Relaxed structures: Ni3Sn with Au on 5 of 18 Ni sites and In on 2 of 6 Sn sites

The cell and atoms relaxed within their starting symmetry. The learned potential PET-MAD chose the sites of any additives.

The crystal (Au5In2Ni13Sn4), relaxed in r2SCAN:
{"group": "C2", "cell": {"a": 10.447, "b": 9.107, "c": 7.158, "beta": 95.22}, "sites": [["Au", "2a", 0, 0.061, 0], ["Au", "4c", 0.1632, 0.7715, 0.8328], ["Au", "4c", 0.165, 0.5647, 0.3271], ["In", "2a", 0, 0.5699, 0], ["In", "2b", 0, 0.7633, 0.5], ["Ni", "2b", 0, 0.2625, 0.5], ["Ni", "4c", 0.0798, 0.0142, 0.6618], ["Ni", "4c", 0.0824, 0.4996, 0.6582], ["Ni", "4c", 0.0827, 0.3201, 0.1709], ["Ni", "4c", 0.0928, 0.8284, 0.1754], ["Ni", "4c", 0.2427, 0.3248, 0.5014], ["Ni", "4c", 0.2484, 0.509, 0.9866], ["Sn", "4c", 0.16, 0.2642, 0.8261], ["Sn", "4c", 0.1648, 0.0753, 0.3423]]}
